Relaxed structures from a DFT study of these cases:
- a C vacancy with 3 N in place of 3 Si beside it near the interface of SiO2 on the polar faces of 4H-SiC
- a C vacancy near the interface of SiO2 on the polar faces of 4H-SiC

They can include metastable forms and reference structures, such as a clean host or a free molecule. Learned potentials proposed many of the starting structures, and made any amorphous part.

A periodic cell (C90H8N3O63Si117, charge +2, net moment 1 μB), relaxed in r2SCAN:
281
Lattice="11.0972 0 0 -0.4268 11.089 0 -0.8096 0.6209 25.9901" pbc="T T T"
C 4.05 4.639 0.521
C 3.159 7.634 0.643
C 4.926 1.637 0.662
C 6.146 6.87 0.72
C 8.265 9.037 0.717
C 10.84 0.121 0.78
C 7.952 1.049 0.756
C 1.875 2.389 0.782
C 10.003 3.058 0.807
C 7.023 3.898 0.8
C 0.962 5.31 0.75
C 9.176 6.078 0.836
C 0.173 8.297 0.83
C 5.295 9.821 0.803
C 2.307 10.569 0.779
Si 3.618 2.903 1.237
Si 2.745 5.861 1.18
Si 5.726 5.138 1.303
Si 4.866 8.09 1.344
Si 7.026 10.328 1.279
Si 1.446 0.667 1.392
Si 6.586 2.182 1.358
Si 0.594 3.586 1.399
Si 8.729 4.327 1.403
Si 7.842 7.33 1.364
Si 1.886 8.826 1.356
Si 9.971 9.509 1.389
Si 4.024 11.049 1.369
Si 9.626 1.372 1.51
Si -0.234 6.593 1.457
C 3.61 2.904 3.184
C 5.719 5.12 3.218
C 2.743 5.852 3.156
C 4.868 8.077 3.244
C 7.025 10.318 3.214
C 1.456 0.674 3.286
C 6.586 2.159 3.259
C 0.608 3.614 3.293
C 8.726 4.367 3.289
C -0.229 6.578 3.321
C 7.864 7.327 3.261
C 1.894 8.813 3.26
C 9.989 9.53 3.286
C 4.024 11.041 3.264
C 9.594 1.394 3.358
Si 5.301 3.398 3.845
Si 2.33 4.134 3.83
Si 4.441 6.346 3.846
Si 6.163 0.433 3.863
Si 3.171 1.184 3.858
Si 0.202 1.9 3.945
Si 8.293 2.642 3.899
Si 10.436 4.851 3.915
Si 7.426 5.602 3.874
Si 1.489 7.08 3.875
Si 9.571 7.811 3.906
Si 6.582 8.58 3.854
Si 3.595 9.31 3.875
Si 0.608 10.034 3.9
Si 8.713 10.758 3.918
C 6.157 0.424 5.776
C 3.172 1.179 5.784
C 0.195 1.898 5.842
C 8.295 2.641 5.796
C 5.305 3.39 5.764
C 2.331 4.136 5.762
C 10.434 4.853 5.808
C 7.429 5.601 5.784
C 4.449 6.347 5.772
C 1.488 7.082 5.79
C 9.573 7.815 5.798
C 6.578 8.578 5.77
C 3.595 9.305 5.792
C 0.612 10.04 5.816
C 8.706 10.763 5.814
Si 6.585 2.149 6.346
Si 1.477 0.673 6.442
Si 9.566 1.398 6.418
Si 3.6 2.906 6.358
Si 0.631 3.633 6.413
Si 8.716 4.372 6.405
Si 5.723 5.113 6.404
Si 2.758 5.85 6.415
Si -0.228 6.587 6.396
Si 7.853 7.337 6.386
Si 4.88 8.073 6.401
Si 1.895 8.809 6.421
Si 9.993 9.538 6.422
Si 6.999 10.286 6.43
Si 4.022 11.026 6.361
C 9.56 1.403 8.301
C 6.579 2.131 8.272
C 3.61 2.89 8.31
C 0.652 3.633 8.303
C 8.717 4.36 8.296
C 5.715 5.093 8.323
C 2.754 5.835 8.325
C -0.226 6.595 8.278
C 7.843 7.346 8.267
C 4.873 8.077 8.309
C 1.903 8.815 8.343
C 9.992 9.551 8.313
C 4.017 11.025 8.335
C 1.494 0.681 8.387
C 6.981 10.305 8.353
Si 4.885 1.663 8.653
Si 10.04 3.118 8.886
Si 6.992 3.832 8.909
Si 1.036 5.362 8.947
Si 9.144 6.131 8.856
Si 6.15 6.831 8.918
Si 3.181 7.557 8.949
Si 0.173 8.315 8.928
Si 8.269 9.064 8.931
Si -0.677 11.279 8.936
Si 7.855 0.948 8.978
Si 1.93 2.433 8.992
Si 4.009 4.59 8.99
Si 5.275 9.792 8.986
Si 2.344 10.523 8.965
C 10.074 3.114 10.741
C 9.129 6.152 10.703
C 7.004 3.657 10.789
C 6.122 6.771 10.801
C 3.17 7.559 10.848
C 0.172 8.338 10.816
C 8.216 9.117 10.82
C -0.617 11.314 10.814
C 7.797 1.105 10.924
C 2.062 2.526 10.938
C 3.906 4.46 10.937
C 1.018 5.368 10.852
C 5.107 9.86 10.919
N 2.47 10.489 10.894
Si 8.741 4.361 11.135
Si 1.537 0.741 11.435
Si 5.73 4.974 11.411
Si -0.288 6.582 11.439
Si 7.834 7.316 11.424
Si 9.981 9.585 11.429
Si 9.6 1.472 11.505
N 6.839 2.228 11.47
Si 0.601 3.656 11.506
Si 2.719 5.834 11.505
Si 4.869 8.027 11.512
Si 1.883 8.762 11.46
Si 6.914 10.377 11.48
N 3.398 3.084 11.561
C 3.934 10.609 11.601
C 8.738 4.373 12.849
C 6.649 2.203 13.049
C 3.978 10.944 13.108
C 1.456 0.674 13.234
C 3.513 2.966 13.164
C 5.802 5.094 13.245
C -0.31 6.555 13.332
C 7.871 7.288 13.308
C 1.855 8.809 13.295
C 9.99 9.583 13.284
C 6.997 10.294 13.336
C 0.536 3.649 13.427
C 2.752 5.883 13.389
C 4.904 8.047 13.429
C 9.585 1.475 13.457
Si 5.311 3.394 13.733
Si 6.134 0.471 13.768
Si 3.162 1.159 13.769
Si 7.611 5.45 13.816
Si 8.337 2.898 13.868
Si 10.169 4.814 13.899
Si 4.535 6.285 13.932
Si 1.389 7.089 13.936
Si 9.568 7.836 13.872
Si 0.598 10.056 13.889
Si 8.704 10.808 13.949
Si 0.23 1.898 14.009
Si 2.216 4.211 14.027
Si 6.642 8.543 13.996
Si 3.536 9.201 14.027
C 8.665 4.415 15.172
O 5.954 0.641 15.377
O 3.042 1.053 15.415
O 5.382 3.484 15.387
H 1.227 7.208 15.379
O 4.814 6.082 15.533
O 9.529 7.982 15.492
O 0.719 10.248 15.514
O 0.52 1.685 15.642
O 1.977 4.449 15.643
O 6.988 8.595 15.615
O 3.321 8.952 15.637
O 8.713 10.56 15.57
Si 1.648 0.577 16.171
Si 8.488 9.051 16.155
H 8.622 4.44 16.256
Si 5.176 4.751 16.409
Si 6.169 0.799 16.994
O 2.499 6.701 17.039
H 10.422 1.738 17.099
Si 2.42 5.087 17.086
Si 3.075 8.219 17.101
O 7.431 1.785 17.225
O 3.884 4.444 17.326
O 6.314 5.077 17.499
O 6.011 10.408 17.623
O 4.859 1.485 17.673
O 8.821 9.015 17.702
O 4.535 8.175 17.762
O 1.37 11.505 17.762
O 9.982 1.463 17.912
O 2.042 9.048 18.024
Si 8.582 2.129 18.328
O 1.527 4.581 18.327
O 8.749 3.751 18.45
Si 5.611 9.1 18.521
O 8.979 6.484 18.622
Si 8.433 7.992 18.897
O 6.818 8.096 18.908
Si 1.508 10.31 18.9
Si 4.545 2.209 19.105
Si 5.901 4.997 19.117
O 2.983 2.589 19.271
O 5.481 3.469 19.389
Si 8.72 5.072 19.403
H 4.856 5.949 19.48
O 0.08 10.071 19.608
O 8.121 1.444 19.723
Si 1.882 3.694 19.66
O 4.978 9.619 19.896
O 7.227 5.244 20.006
O 2.561 10.601 20.111
O 4.976 1.16 20.241
O 0.515 2.994 20.174
O 9.085 8.57 20.242
O 9.786 4.866 20.592
Si 4.107 10.753 20.62
Si -0.991 9.706 20.776
O 2.425 4.641 20.887
Si 8.644 1.163 21.229
Si -0.54 3.602 21.262
O 9.234 10.984 21.256
O 9.494 2.473 21.688
O 1.053 6.701 21.763
O -0.213 9.043 22.039
O 7.339 0.927 22.185
Si 1.631 5.24 22.177
O 4.536 10.648 22.179
O 0.373 4.223 22.474
Si 0.196 7.66 22.747
Si 5.617 11.512 23.044
O 9.969 6.824 23.221
O 2.506 5.481 23.525
O 5.193 1.542 23.82
O 1.139 7.944 24.046
O 8.824 4.486 24.13
O 9.749 2.047 24.33
O 4.142 3.706 24.254
O 5.063 6.002 24.33
O 3.931 8.202 24.29
O 6.675 8.246 24.306
O 6.156 10.655 24.298
O 2.603 1.611 24.395
O 2.392 10.141 24.361
O 8.705 10.382 24.353
O -0.01 11.25 24.353
Si 9.592 5.903 24.486
Si 3.669 5.176 24.611
Si 4.076 2.203 24.751
Si 5.311 7.523 24.834
Si 2.433 8.579 24.772
Si 7.308 9.678 24.842
Si 1.49 11.338 24.918
Si 9.621 11.64 24.895
Si 8.786 3.139 25.058
O 7.431 2.155 25.35
O -0.096 5.674 25.312
O 8.561 6.793 25.382
H 0.979 3.021 25.677
H 6.244 4.508 25.695
H -0.657 8.867 25.724
H 4.456 10.452 25.699

A periodic cell (C90H8N3O63Si117, charge -3), relaxed in r2SCAN:
281
Lattice="11.0972 0 0 -0.4268 11.089 0 -0.8096 0.6209 25.9901" pbc="T T T"
C 4.059 4.649 0.493
C 4.939 1.646 0.635
C 3.169 7.644 0.614
C 7.963 1.056 0.731
C 1.886 2.397 0.745
C 0.971 5.316 0.718
C 6.156 6.879 0.688
C 8.275 9.046 0.69
C 2.321 10.578 0.748
C 10.851 0.129 0.753
C 10.013 3.067 0.773
C 7.034 3.906 0.764
C 9.184 6.085 0.804
C 0.185 8.308 0.794
C 5.308 9.831 0.772
Si 3.628 2.91 1.23
Si 2.754 5.871 1.168
Si 6.601 2.19 1.346
Si 5.739 5.146 1.29
Si 7.854 7.339 1.35
Si 4.878 8.103 1.332
Si 1.898 8.837 1.344
Si 7.035 10.337 1.279
Si 1.46 0.677 1.377
Si 0.605 3.593 1.378
Si 8.738 4.335 1.387
Si -0.224 6.603 1.433
Si 9.984 9.518 1.379
Si 4.04 11.057 1.361
Si 9.634 1.381 1.497
C 3.625 2.915 3.144
C 2.754 5.867 3.108
C 1.472 0.682 3.246
C 6.602 2.167 3.221
C 0.619 3.624 3.243
C 5.732 5.132 3.179
C 7.879 7.339 3.224
C 4.881 8.092 3.208
C 1.911 8.827 3.225
C 7.038 10.329 3.189
C 4.044 11.052 3.231
C 9.608 1.403 3.324
C 8.739 4.373 3.25
C -0.217 6.592 3.279
C 10.003 9.539 3.254
Si 5.32 3.405 3.836
Si 2.34 4.149 3.805
Si 4.453 6.362 3.827
Si 6.178 0.451 3.875
Si 3.19 1.19 3.853
Si 0.219 1.909 3.925
Si 8.304 2.649 3.899
Si 10.449 4.862 3.891
Si 7.444 5.613 3.857
Si 1.501 7.096 3.858
Si 9.585 7.823 3.898
Si 6.594 8.588 3.85
Si 3.613 9.327 3.88
Si 0.623 10.043 3.892
Si 8.729 10.767 3.914
C 3.194 1.187 5.735
C 5.327 3.402 5.714
C 2.34 4.158 5.688
C 7.451 5.614 5.735
C 4.46 6.369 5.721
C 1.5 7.104 5.744
C 6.594 8.583 5.737
C 6.181 0.444 5.756
C 0.218 1.909 5.788
C 8.308 2.648 5.764
C 10.45 4.87 5.756
C 9.589 7.826 5.769
C 3.618 9.331 5.767
C 0.629 10.046 5.778
C 8.725 10.77 5.784
Si 3.612 2.924 6.332
Si 1.504 0.68 6.427
Si 9.592 1.411 6.408
Si 6.598 2.164 6.415
Si 0.648 3.648 6.378
Si 8.738 4.376 6.384
Si 5.736 5.129 6.36
Si 2.765 5.867 6.38
Si -0.21 6.598 6.386
Si 7.868 7.343 6.386
Si 4.893 8.093 6.407
Si 1.92 8.827 6.425
Si 10.013 9.551 6.427
Si 7.011 10.295 6.436
Si 4.054 11.058 6.415
C 9.602 1.407 8.248
C 3.601 2.932 8.164
C 0.655 3.648 8.238
C 8.75 4.373 8.239
C 5.732 5.131 8.222
C -0.199 6.603 8.246
C 7.866 7.343 8.246
C 1.521 0.674 8.311
C 6.6 2.165 8.292
C 2.761 5.865 8.26
C 4.892 8.096 8.295
C 1.932 8.833 8.311
C 10.015 9.554 8.294
C 6.998 10.293 8.305
C 4.069 11.082 8.3
Si 9.173 6.126 8.85
Si 4.868 1.75 8.931
Si 1.939 2.425 8.886
Si 10.057 3.11 8.86
Si 7.014 3.898 8.859
Si 4.035 4.616 8.864
Si 1.062 5.359 8.92
Si 6.164 6.839 8.922
Si 3.198 7.571 8.948
Si 0.211 8.326 8.926
Si 8.285 9.069 8.942
Si -0.636 11.287 8.943
Si 7.905 0.925 9.004
Si 5.288 9.841 9.001
Si 2.421 10.558 9.001
N 4.468 2.1 10.519
N 7.077 4.101 10.555
C 10.092 3.088 10.704
C 9.188 6.106 10.686
C 8.042 0.809 10.775
C 2.082 2.51 10.812
C 3.987 4.458 10.794
C 1.06 5.346 10.814
C 6.135 6.775 10.804
C 3.202 7.504 10.837
C 0.206 8.302 10.796
C 8.257 9.016 10.813
C -0.514 11.288 10.809
C 3.582 2.958 10.899
C 5.161 9.824 10.95
C 2.571 10.473 10.938
Si 8.728 4.332 11.101
Si 1.665 0.7 11.431
Si 5.788 4.962 11.396
Si -0.245 6.562 11.406
Si 7.874 7.264 11.403
Si 10.019 9.562 11.399
Si 9.597 1.401 11.453
Si 0.657 3.624 11.475
Si 2.771 5.771 11.484
Si 4.896 8.03 11.498
Si 1.929 8.762 11.455
Si 6.988 10.357 11.463
N 3.956 10.549 11.65
C 8.709 4.27 12.816
C 4.028 10.882 13.19
C 1.519 0.661 13.266
C 5.819 4.999 13.28
C -0.28 6.5 13.293
C 7.904 7.229 13.29
C 1.877 8.743 13.312
C 10.018 9.534 13.261
C 7.036 10.242 13.338
C 9.617 1.422 13.434
C 0.588 3.601 13.407
C 2.788 5.801 13.377
C 4.924 8.001 13.415
C 6.644 2.111 13.745
C 3.603 2.893 13.829
Si 10.188 4.741 13.832
Si 7.639 5.381 13.806
Si 9.601 7.781 13.837
Si 6.168 0.408 13.91
Si 3.229 1.13 13.926
Si 8.3 2.793 13.882
Si 4.56 6.239 13.912
Si 1.428 7.016 13.904
Si 0.623 10.015 13.864
Si 8.727 10.765 13.925
Si 0.257 1.849 13.97
Si 6.666 8.498 13.952
Si 3.566 9.177 14.019
Si 5.365 3.317 14.096
Si 2.293 4.11 14.104
C 8.772 4.416 15.136
H 1.26 7.108 15.348
O 3.041 0.702 15.548
O 9.549 7.919 15.478
O 0.594 10.146 15.524
O 5.436 11.189 15.543
O 0.523 1.635 15.644
O 4.733 6.196 15.567
O 6.99 8.512 15.601
O 8.731 10.489 15.573
O 5.65 3.743 15.727
O 1.852 4.544 15.698
O 3.319 8.865 15.654
Si 8.484 8.973 16.108
Si 1.572 0.456 16.166
H 8.782 4.511 16.22
Si 5.155 4.989 16.567
Si 6.129 0.608 17.03
H 10.394 1.711 17.015
Si 2.337 5.128 17.109
Si 3.069 8.204 17.105
O 7.381 1.627 17.219
O 2.37 6.743 17.184
O 3.829 4.588 17.427
O 4.835 1.38 17.681
O 8.721 8.906 17.695
O 6.17 5.442 17.758
O 4.519 8.1 17.823
O 1.218 11.484 17.795
O 9.974 1.542 17.875
O 6.022 10.35 17.909
O 2.118 9.1 18.082
Si 8.519 2.078 18.264
O 1.471 4.554 18.372
O 8.57 3.705 18.452
O 8.884 6.408 18.669
Si 5.542 9.006 18.656
Si 8.363 7.928 18.914
Si 1.479 10.325 18.906
Si 4.566 2.162 19.065
O 6.763 8.044 19.116
O 3.012 2.565 19.279
O 5.506 3.429 19.327
Si 5.83 5.014 19.302
Si 8.63 4.993 19.426
Si 1.89 3.651 19.647
O 0.061 10.009 19.625
O 8.138 1.394 19.7
H 4.772 5.81 19.92
O 4.802 9.483 20.012
O 4.995 1.12 20.229
O 0.556 2.909 20.209
O 7.199 5.165 20.173
O 9.092 8.49 20.242
O 2.48 10.683 20.165
O 9.781 4.766 20.543
Si 4.04 10.746 20.639
Si 10.084 9.645 20.765
O 2.423 4.589 20.903
Si 8.639 1.114 21.196
Si -0.533 3.534 21.24
O 9.195 10.91 21.256
O 9.512 2.401 21.684
O 1.046 6.668 21.747
O -0.225 9.016 22.046
O 7.327 0.912 22.157
Si 1.618 5.203 22.167
O 4.483 10.685 22.208
O 0.35 4.197 22.462
Si 0.2 7.632 22.735
Si 5.606 11.525 23.031
O 9.965 6.803 23.191
O 2.489 5.463 23.516
O 5.223 1.581 23.811
O 1.154 7.921 24.021
O 8.822 4.477 24.095
O 4.139 3.715 24.225
O 9.767 2.057 24.309
O 5.051 6.018 24.288
O 3.935 8.216 24.259
O 6.673 8.262 24.273
O 2.37 10.133 24.32
O 8.704 10.401 24.324
O 6.156 10.662 24.273
O -0.002 11.267 24.325
O 2.63 1.602 24.357
Si 9.588 5.891 24.465
Si 3.664 5.182 24.603
Si 4.089 2.216 24.745
Si 5.312 7.533 24.816
Si 2.436 8.58 24.759
Si 7.31 9.693 24.829
Si 1.498 11.342 24.901
Si 9.63 11.65 24.883
Si 8.796 3.139 25.044
O 7.448 2.152 25.316
O -0.095 5.682 25.274
O 8.549 6.784 25.343
H 0.994 3.027 25.641
H 6.256 4.512 25.66
H -0.644 8.885 25.689
H 4.472 10.464 25.669

A periodic cell (C90H8N3O63Si117, charge -3), relaxed in r2SCAN:
281
Lattice="11.0972 0 0 -0.4268 11.089 0 -0.8096 0.6209 25.9901" pbc="T T T"
C 4.058 4.654 0.511
C 3.166 7.65 0.633
C 7.961 1.066 0.75
C 4.939 1.653 0.653
C 0.97 5.323 0.737
C 6.152 6.888 0.706
C 8.271 9.059 0.704
C 10.851 0.139 0.77
C 1.887 2.405 0.768
C 10.015 3.075 0.79
C 7.032 3.915 0.781
C 9.182 6.096 0.815
C 0.183 8.318 0.809
C 5.303 9.842 0.791
C 2.319 10.588 0.769
Si 2.751 5.875 1.191
Si 3.627 2.917 1.254
Si 5.736 5.153 1.31
Si 7.031 10.349 1.297
Si 1.461 0.688 1.404
Si 6.599 2.201 1.369
Si 0.608 3.601 1.404
Si 8.738 4.345 1.4
Si -0.226 6.613 1.445
Si 7.85 7.35 1.363
Si 4.874 8.114 1.352
Si 1.895 8.847 1.364
Si 9.982 9.528 1.395
Si 4.036 11.068 1.387
Si 9.634 1.39 1.514
C 2.751 5.868 3.132
C 6.599 2.179 3.244
C 3.625 2.921 3.169
C 5.728 5.141 3.197
C 7.874 7.352 3.234
C 4.875 8.106 3.226
C 1.91 8.837 3.242
C 7.032 10.342 3.207
C 1.472 0.694 3.274
C 9.606 1.412 3.34
C 0.624 3.63 3.271
C 8.741 4.385 3.26
C -0.219 6.602 3.287
C 9.999 9.551 3.267
C 4.039 11.066 3.257
Si 4.448 6.374 3.844
Si 6.172 0.463 3.898
Si 3.189 1.206 3.894
Si 8.306 2.662 3.909
Si 5.311 3.414 3.866
Si 2.349 4.146 3.851
Si 10.454 4.872 3.904
Si 7.443 5.625 3.864
Si 1.499 7.104 3.872
Si 9.582 7.832 3.906
Si 6.588 8.601 3.864
Si 3.608 9.343 3.904
Si 0.62 10.053 3.91
Si 8.724 10.778 3.929
Si 0.214 1.917 3.954
C 5.319 3.412 5.745
C 2.359 4.142 5.747
C 7.451 5.63 5.732
C 4.451 6.384 5.727
C 1.498 7.111 5.749
C 6.174 0.462 5.784
C 3.19 1.202 5.783
C 0.208 1.912 5.818
C 8.314 2.665 5.771
C 10.46 4.88 5.762
C 9.585 7.836 5.773
C 6.584 8.6 5.753
C 3.611 9.353 5.794
C 0.621 10.054 5.789
C 8.716 10.78 5.801
Si 9.581 1.42 6.428
Si 6.603 2.192 6.411
Si 0.653 3.651 6.412
Si 8.747 4.4 6.378
Si 5.732 5.15 6.364
Si 2.76 5.87 6.404
Si -0.208 6.609 6.391
Si 7.864 7.357 6.383
Si 4.877 8.103 6.418
Si 1.911 8.833 6.439
Si 10.009 9.557 6.432
Si 7.002 10.311 6.448
Si 1.496 0.684 6.461
Si 3.634 2.912 6.459
Si 4.043 11.081 6.463
C 8.764 4.406 8.227
C 5.729 5.161 8.199
C -0.203 6.617 8.247
C 7.855 7.369 8.239
C 1.504 0.67 8.328
C 9.575 1.408 8.289
C 6.626 2.218 8.272
C 3.654 2.897 8.345
C 0.66 3.645 8.254
C 2.746 5.864 8.258
C 4.87 8.107 8.3
C 1.919 8.838 8.319
C 10.001 9.561 8.297
C 6.982 10.32 8.339
C 4.059 11.109 8.366
Si 7.019 3.971 8.819
Si 9.174 6.161 8.836
Si 10.057 3.132 8.869
Si 1.059 5.354 8.925
Si 6.149 6.863 8.914
Si 0.199 8.331 8.929
Si 8.276 9.08 8.926
Si 7.85 0.974 8.97
Si 1.928 2.414 9.018
Si 4.041 4.649 8.958
Si 3.172 7.561 8.964
Si 5.249 9.834 9.015
Si 2.383 10.563 9.014
Si -0.648 11.289 8.953
Si 4.993 1.741 9.079
N 7.06 4.205 10.506
C 9.98 3.129 10.703
C 4.104 4.774 10.716
C 9.174 6.176 10.675
N 5.418 1.81 10.79
C 1.756 2.362 10.784
C 1.036 5.333 10.814
C 6.167 6.891 10.787
C 3.134 7.55 10.849
C 0.16 8.312 10.804
C 8.221 9.081 10.804
C -0.687 11.252 10.822
C 7.763 0.982 10.906
C 2.466 10.485 10.936
Si 8.692 4.415 11.048
C 5.087 9.822 10.962
Si 5.742 5.101 11.3
Si 1.528 0.725 11.433
Si 0.623 3.577 11.439
Si 2.791 5.752 11.436
Si -0.251 6.558 11.402
Si 7.854 7.322 11.393
Si 9.963 9.55 11.406
Si 9.556 1.448 11.467
C 6.494 1.715 11.474
Si 4.838 8.028 11.487
Si 1.875 8.778 11.455
Si 6.909 10.287 11.468
N 3.862 10.521 11.656
C 8.669 4.316 12.761
C 6.531 2.06 13.072
C 5.786 5.016 13.179
C 3.944 10.857 13.17
C 1.426 0.624 13.28
C -0.324 6.486 13.307
C 7.861 7.234 13.291
C 1.815 8.73 13.32
C 9.956 9.518 13.269
C 6.971 10.227 13.336
C 9.55 1.422 13.433
C 0.518 3.583 13.4
C 2.746 5.787 13.358
C 4.875 7.982 13.419
Si 8.263 2.817 13.743
Si 6.07 0.371 13.795
C 3.518 2.862 13.795
Si 5.245 3.313 13.792
Si 10.141 4.722 13.808
Si 7.563 5.38 13.757
Si 9.557 7.766 13.842
Si 3.141 1.116 13.893
Si 4.513 6.201 13.868
Si 1.395 6.99 13.906
Si 0.562 9.993 13.88
Si 8.679 10.752 13.913
Si 0.211 1.842 13.986
Si 6.61 8.47 13.964
Si 3.502 9.143 14.008
Si 2.233 4.096 14.053
C 8.627 4.322 15.074
O 5.928 0.478 15.433
O 5.725 3.532 15.448
H 1.241 7.092 15.358
O 3 0.667 15.523
O 4.779 6.036 15.503
O 9.502 7.911 15.482
O 0.536 10.111 15.543
O 6.954 8.533 15.611
O 8.677 10.508 15.559
O 0.477 1.605 15.664
O 1.792 4.516 15.66
O 3.307 8.856 15.652
Si 8.461 8.989 16.104
Si 1.54 0.419 16.163
H 8.585 4.319 16.161
Si 5.206 4.734 16.377
Si 6.139 0.738 16.997
H 10.414 1.674 17.036
Si 2.404 5.036 17.041
O 2.513 6.647 17.145
Si 3.075 8.159 17.091
O 7.401 1.724 17.247
O 3.868 4.347 17.238
O 6.233 5.171 17.57
O 4.838 1.453 17.677
O 8.768 8.96 17.68
O 5.994 10.393 17.736
O 4.529 8.134 17.796
O 1.237 11.425 17.79
O 9.986 1.5 17.894
O 2.069 8.998 18.068
Si 8.565 2.101 18.299
O 1.557 4.546 18.35
O 8.674 3.724 18.477
Si 5.578 9.059 18.561
O 8.932 6.449 18.652
Si 8.397 7.967 18.885
Si 1.489 10.258 18.893
O 6.789 8.072 18.988
Si 4.531 2.179 19.088
Si 5.831 4.999 19.148
O 2.969 2.527 19.32
O 5.439 3.455 19.404
Si 8.648 5.04 19.417
H 4.775 5.904 19.597
O 0.078 9.988 19.643
O 8.141 1.412 19.717
Si 1.883 3.661 19.658
O 4.925 9.549 19.953
O 7.168 5.221 20.051
O 2.529 10.6 20.125
O 4.985 1.125 20.225
O 0.505 2.982 20.188
O 9.063 8.533 20.241
O 9.731 4.831 20.604
Si 4.079 10.734 20.618
Si 10.085 9.659 20.779
O 2.422 4.594 20.913
Si 8.644 1.135 21.217
Si -0.561 3.586 21.258
O 9.222 10.945 21.264
O 9.497 2.437 21.695
O 1.055 6.68 21.761
O -0.242 9.014 22.06
O 7.329 0.916 22.166
Si 1.624 5.214 22.182
O 4.506 10.663 22.189
O 0.348 4.216 22.474
Si 0.201 7.637 22.753
Si 5.604 11.52 23.035
O 9.97 6.801 23.205
O 2.495 5.462 23.529
O 5.202 1.568 23.806
O 1.155 7.933 24.034
O 8.824 4.483 24.11
O 4.152 3.72 24.243
O 9.76 2.061 24.322
O 5.049 6.027 24.305
O 3.932 8.225 24.274
O 6.67 8.27 24.291
O 2.37 10.144 24.341
O 8.702 10.41 24.339
O 6.154 10.668 24.281
O -0.003 11.274 24.342
O 2.624 1.614 24.377
Si 9.59 5.896 24.484
Si 3.668 5.184 24.624
Si 4.088 2.219 24.761
Si 5.308 7.542 24.835
Si 2.435 8.59 24.78
Si 7.308 9.701 24.846
Si 1.496 11.353 24.924
Si 9.629 11.657 24.903
Si 8.795 3.146 25.062
O 7.441 2.165 25.333
O -0.093 5.689 25.292
O 8.55 6.794 25.353
H 0.994 3.035 25.664
H 6.25 4.519 25.677
H -0.644 8.899 25.704
H 4.464 10.48 25.689
